Relaxed structures: P-4m2 InGaP2(112) [zincblende (110)] on P63/mmc WSe2(0001)

2 cells of InGaP2(112) on 10 of WSe2(0001), with [1-10] along [1-100]; the film is strained by +2.8% and +1.4% in the plane and −1.1% along its normal. The learned potential PET-MAD placed the film on the substrate, for up to three pairs of terminations. DFT then relaxed up to 6 Å on each side of the interface, with the rest of the substrate held and the rest of the film rigid, and the same atoms of each slab alone.

The interface (22 Ga, 22 In, 44 P, 80 Se and 40 W atoms), relaxed in r2SCAN+rVV10:
208
Lattice="0 5.7146 0 -16.4966 0 0 0 0 60.48" pbc="T T F"
Se -14.841 0.946 7.021
Se -11.541 0.946 7.021
Se -8.242 0.946 7.021
Se -4.942 0.946 7.021
Se -1.643 0.946 7.021
Se -16.49 3.803 7.021
Se -13.191 3.803 7.021
Se -9.892 3.803 7.021
Se -6.592 3.803 7.021
Se -3.293 3.803 7.021
W -16.493 1.898 8.684
W -13.194 1.898 8.684
W -9.894 1.898 8.684
W -6.595 1.898 8.684
W -3.296 1.898 8.684
W -14.843 4.755 8.684
W -11.544 4.755 8.684
W -8.245 4.755 8.684
W -4.945 4.755 8.684
W -1.646 4.755 8.684
Se -14.843 0.945 10.345
Se -11.544 0.945 10.345
Se -8.245 0.945 10.345
Se -4.945 0.945 10.345
Se -1.646 0.945 10.345
Se -16.493 3.803 10.345
Se -13.193 3.803 10.345
Se -9.894 3.803 10.345
Se -6.595 3.803 10.345
Se -3.296 3.803 10.345
Se -13.197 1.905 13.661
Se -9.898 1.905 13.661
Se -6.599 1.905 13.661
Se -3.299 1.905 13.661
Se 0 1.905 13.661
Se -14.847 4.762 13.661
Se -11.548 4.762 13.661
Se -8.248 4.762 13.661
Se -4.949 4.762 13.661
Se -1.65 4.762 13.661
W -14.847 0.952 15.327
W -11.548 0.952 15.327
W -8.248 0.952 15.327
W -4.949 0.952 15.327
W -1.65 0.952 15.327
W -13.197 3.81 15.327
W -9.898 3.81 15.327
W -6.599 3.81 15.327
W -3.299 3.81 15.327
W 0 3.81 15.327
Se -13.197 1.905 16.993
Se -9.898 1.905 16.993
Se -6.599 1.905 16.993
Se -3.299 1.905 16.993
Se 0 1.905 16.993
Se -14.847 4.762 16.993
Se -11.548 4.762 16.993
Se -8.248 4.762 16.993
Se -4.949 4.762 16.993
Se -1.65 4.762 16.993
Se -14.847 0.952 20.202
Se -11.548 0.952 20.202
Se -8.248 0.952 20.202
Se -4.949 0.952 20.202
Se -1.65 0.952 20.202
Se -13.197 3.81 20.202
Se -9.898 3.81 20.202
Se -6.599 3.81 20.202
Se -3.299 3.81 20.202
Se 0 3.81 20.202
W -13.197 1.905 21.869
W -9.898 1.905 21.869
W -6.599 1.905 21.869
W -3.299 1.905 21.869
W 0 1.905 21.869
W -14.847 4.762 21.869
W -11.548 4.762 21.869
W -8.248 4.762 21.869
W -4.949 4.762 21.869
W -1.65 4.762 21.869
Se -14.847 0.952 23.535
Se -11.548 0.952 23.535
Se -8.248 0.952 23.535
Se -4.949 0.952 23.535
Se -1.65 0.952 23.535
Se -13.197 3.81 23.535
Se -9.898 3.81 23.535
Se -6.599 3.81 23.535
Se -3.299 3.81 23.535
Se 0 3.81 23.535
Se -13.227 1.912 26.808
Se -9.93 1.903 26.799
Se -6.628 1.902 26.797
Se -3.326 1.908 26.808
Se -0.032 1.916 26.816
Se -8.279 4.742 26.816
Se -4.977 4.749 26.816
Se -14.878 4.768 26.821
Se -11.58 4.754 26.817
Se -1.678 4.766 26.824
W -8.278 0.944 28.456
W -4.982 0.95 28.463
W -14.876 0.969 28.477
W -11.576 0.953 28.469
W -1.681 0.963 28.482
W -13.228 3.807 28.487
W -9.932 3.796 28.484
W -6.627 3.793 28.486
W -3.328 3.804 28.487
W -0.029 3.813 28.49
Se -13.216 1.9 30.148
Se -9.918 1.883 30.131
Se -6.636 1.879 30.131
Se -3.345 1.895 30.143
Se -14.877 4.785 30.138
Se -11.581 4.769 30.149
Se -8.281 4.76 30.145
Se -4.976 4.767 30.144
Se -0.03 1.908 30.159
Se -1.678 4.777 30.151
P -14.456 3.284 33.188
P -6.178 3.294 33.207
P -10.606 3.062 33.318
P -2.329 3.063 33.323
In -8.441 4.335 33.689
In -0.191 4.343 33.745
Ga -12.485 4.341 33.887
Ga -4.211 4.344 33.902
P -12.425 0.473 35.32
P -4.175 0.479 35.327
In -14.589 1.844 35.294
In -6.351 1.839 35.291
P -8.503 0.449 35.438
Ga -10.45 1.865 35.36
Ga -2.207 1.868 35.371
P -0.25 0.466 35.464
P -10.389 3.305 37.289
P -2.142 3.311 37.295
P -14.707 3.277 37.423
P -6.462 3.273 37.421
In -12.559 4.677 37.388
Ga -8.415 4.713 37.373
In -4.317 4.676 37.39
Ga -0.166 4.713 37.383
P -8.35 0.447 39.275
P -0.102 0.447 39.275
Ga -14.632 1.866 39.349
Ga -6.384 1.866 39.349
P -12.662 0.456 39.428
P -4.414 0.456 39.428
In -10.502 1.836 39.354
In -2.254 1.836 39.354
P -14.563 3.305 41.259
P -6.315 3.305 41.259
Ga -12.597 4.724 41.333
In -8.467 4.694 41.338
Ga -4.348 4.724 41.333
In -0.219 4.694 41.338
P -10.627 3.313 41.412
P -2.379 3.313 41.412
P -12.528 0.447 43.243
P -4.28 0.447 43.243
In -14.68 1.836 43.322
In -6.432 1.836 43.322
Ga -10.562 1.866 43.317
Ga -2.313 1.866 43.317
P -8.592 0.456 43.396
P -0.343 0.456 43.396
P -10.493 3.305 45.227
P -2.245 3.305 45.227
In -12.645 4.694 45.307
Ga -8.527 4.724 45.301
In -4.397 4.694 45.307
Ga -0.278 4.724 45.301
P -14.805 3.313 45.38
P -6.557 3.313 45.38
P -8.458 0.447 47.211
P -0.21 0.447 47.211
In -10.61 1.836 47.291
In -2.362 1.836 47.291
Ga -14.74 1.866 47.285
Ga -6.491 1.866 47.285
P -12.77 0.456 47.364
P -4.521 0.456 47.364
P -14.661 3.268 49.216
P -6.413 3.268 49.216
Ga -12.704 4.711 49.248
In -8.553 4.676 49.244
Ga -4.456 4.711 49.248
In -0.305 4.676 49.244
P -10.723 3.301 49.357
P -2.474 3.301 49.357
P -12.622 0.464 51.167
P -4.373 0.464 51.167
P -8.688 0.449 51.322
P -0.44 0.449 51.322
Ga -10.65 1.854 51.29
Ga -2.402 1.854 51.29
In -14.784 1.836 51.353
In -6.535 1.836 51.353
In -12.686 4.321 52.848
Ga -8.645 4.321 52.776
In -4.438 4.321 52.848
Ga -0.397 4.321 52.776
P -10.544 3.061 53.348
P -2.296 3.061 53.348
P -14.912 3.274 53.477
P -6.663 3.274 53.477

The strained slab of P-4m2 InGaP2(112) [zincblende (110)] alone (22 Ga, 22 In and 44 P atoms), relaxed in r2SCAN+rVV10:
88
Lattice="0 5.7146 0 -16.4966 0 0 0 0 33.6" pbc="T T F"
P -14.454 3.273 6.637
P -6.206 3.273 6.637
P -10.585 3.046 6.777
P -2.337 3.046 6.777
In -8.438 4.299 7.266
In -0.189 4.299 7.266
Ga -12.481 4.308 7.367
Ga -4.232 4.308 7.367
P -12.429 0.45 8.799
P -4.181 0.45 8.799
In -14.589 1.832 8.752
In -6.341 1.833 8.752
Ga -10.461 1.851 8.832
Ga -2.213 1.851 8.831
P -8.5 0.452 8.951
P -0.252 0.452 8.951
P -10.394 3.292 10.769
P -2.146 3.292 10.769
P -14.708 3.259 10.897
P -6.46 3.26 10.897
In -12.564 4.666 10.874
Ga -8.415 4.699 10.868
In -4.316 4.666 10.874
Ga -0.167 4.699 10.868
P -8.351 0.437 12.757
P -0.103 0.437 12.757
In -10.503 1.826 12.836
In -2.255 1.826 12.836
Ga -14.633 1.856 12.831
Ga -6.385 1.856 12.831
P -12.663 0.446 12.91
P -4.415 0.446 12.91
P -14.564 3.294 14.741
P -6.316 3.294 14.741
Ga -12.598 4.713 14.815
In -8.468 4.683 14.82
Ga -4.349 4.713 14.815
In -0.22 4.683 14.82
P -10.628 3.303 14.894
P -2.379 3.303 14.894
P -12.529 0.437 16.725
P -4.281 0.437 16.725
In -14.681 1.826 16.805
In -6.433 1.826 16.805
Ga -10.562 1.856 16.799
Ga -2.314 1.856 16.799
P -8.592 0.446 16.878
P -0.344 0.446 16.878
P -10.494 3.294 18.71
P -2.246 3.294 18.71
In -12.646 4.683 18.789
Ga -8.527 4.713 18.784
In -4.398 4.683 18.789
Ga -0.279 4.713 18.784
P -14.806 3.303 18.863
P -6.557 3.303 18.863
P -8.459 0.437 20.694
P -0.21 0.437 20.694
P -12.771 0.446 20.847
P -4.522 0.446 20.847
In -10.611 1.826 20.773
In -2.362 1.826 20.773
Ga -14.741 1.856 20.768
Ga -6.492 1.856 20.768
P -14.662 3.257 22.699
P -6.414 3.257 22.699
Ga -12.705 4.7 22.73
In -8.554 4.665 22.726
Ga -4.457 4.7 22.73
In -0.306 4.665 22.726
P -10.723 3.29 22.839
P -2.475 3.29 22.839
P -12.623 0.453 24.649
P -4.374 0.453 24.649
P -8.689 0.439 24.804
P -0.441 0.439 24.804
In -14.784 1.825 24.835
Ga -10.651 1.844 24.772
In -6.536 1.825 24.835
Ga -2.403 1.844 24.772
In -12.687 4.311 26.331
Ga -8.646 4.311 26.258
In -4.439 4.311 26.331
Ga -0.398 4.311 26.258
P -10.545 3.051 26.831
P -2.297 3.051 26.831
P -14.913 3.263 26.96
P -6.664 3.263 26.96
